Relaxed crystal structures

Pd7Ag6 (R-3m), relaxed in r2SCAN:
{"group": "R-3m", "cell": {"a": 5.233, "c": 27.407}, "sites": [["Pd", "3a", 0, 0, 0], ["Pd", "18h", 0.1653, 0.8347, 0.7455], ["Ag", "6c", 0, 0, 0.1662], ["Ag", "6c", 0, 0, 0.3472], ["Ag", "6c", 0, 0, 0.4506]]}

Pd6Ag5Sb (Pmmm), relaxed in r2SCAN:
{"group": "Pmmm", "cell": {"a": 4.109, "b": 4.065, "c": 11.691}, "sites": [["Sb", "1a", 0, 0, 0], ["Pd", "1f", 0.5, 0.5, 0], ["Pd", "2r", 0, 0.5, 0.1612], ["Pd", "2s", 0.5, 0, 0.1617], ["Ag", "2q", 0, 0, 0.3306], ["Ag", "2t", 0.5, 0.5, 0.3293], ["Pd", "1g", 0, 0.5, 0.5], ["Ag", "1d", 0.5, 0, 0.5]]}

Pd3Ag5 (Cmmm), relaxed in r2SCAN:
{"group": "Cmmm", "cell": {"a": 7.892, "b": 8.112, "c": 4.071}, "sites": [["Pd", "2a", 0, 0, 0], ["Pd", "4j", 0, 0.2511, 0.5], ["Ag", "2b", 0.5, 0, 0], ["Ag", "4e", 0.25, 0.25, 0], ["Ag", "4h", 0.2458, 0, 0.5]]}

Pd3Ag5 (R-3m), relaxed in r2SCAN:
{"group": "R-3m", "cell": {"a": 5.683, "c": 13.941}, "sites": [["Ag", "3a", 0, 0, 0], ["Pd", "9e", 0.5, 0, 0], ["Ag", "3b", 0, 0, 0.5], ["Ag", "9d", 0.5, 0, 0.5]]}
